Relaxed structures from a DFT study of ZrCp adsorbed on Si-terminated ZrSi2(021) (axes c < a < b)

They can include metastable forms and reference structures, such as a clean host or a free molecule. Learned potentials proposed many of the starting structures, and made any amorphous part.

A slab (C5H5Si36Zr19), relaxed in rev-vdW-DF2 with the first 30 atoms held:
65
Lattice="9.9472 0 0 -3.7619 9.2084 0 0 0 25" pbc="T T F"
Si 2.498 0.55 6
Si 4.559 3.619 6
Si 6.621 6.689 6
Si 7.399 1.712 6.352
Si -0.487 4.781 6.352
Si 1.575 7.851 6.352
Zr 9.669 0.187 7.045
Zr 1.783 3.256 7.045
Zr 3.845 6.326 7.045
Zr 4.782 1.242 7.301
Zr 6.844 4.311 7.301
Zr -1.041 7.381 7.301
Si -0.833 2.787 7.994
Si 1.229 5.856 7.994
Si 3.291 8.926 7.994
Si 2.007 0.879 8.345
Si 4.068 3.949 8.345
Si 6.13 7.018 8.345
Si 5.917 2.707 9.291
Si -1.969 5.777 9.291
Si 0.093 8.846 9.291
Si 8.756 0.8 9.642
Si 0.871 3.869 9.642
Si 2.932 6.939 9.642
Zr 3.141 2.345 10.335
Zr 5.202 5.414 10.335
Zr -2.683 8.484 10.335
Zr 6.14 0.33 10.591
Zr 8.202 3.4 10.591
Zr 0.316 6.469 10.591
Si 0.51 1.885 11.28
Si 2.581 4.948 11.264
Si 4.643 8.017 11.263
Si 5.383 3.059 11.675
Si -2.496 6.137 11.676
Si -0.412 9.186 11.673
Si 7.216 1.871 12.593
Si -0.704 4.89 12.593
Si 1.432 7.947 12.589
Si 4.294 6.025 12.947
Si 2.25 2.892 12.99
Si -3.526 9.102 12.989
Zr 4.57 1.357 13.672
Zr 6.578 4.49 13.679
Zr -1.228 7.534 13.672
Zr 1.588 5.493 13.773
Zr 3.764 8.73 13.771
Zr -0.391 2.49 13.852
Si 3.884 3.952 14.544
Si 6.059 7.187 14.541
Si 1.83 0.998 14.567
Si 7.021 1.986 14.942
Si -0.884 5.027 14.941
Si 1.339 8.009 14.964
Zr 3.881 6.304 15.765
H 6.083 5.637 17.937
C 5.045 5.964 17.948
H 5.23 8.198 17.947
H 3.91 4.03 17.958
C 3.901 5.117 17.953
H 1.711 5.602 17.957
C 2.743 5.944 17.953
C 3.178 7.303 17.96
C 4.596 7.314 17.958
H 2.535 8.18 17.97
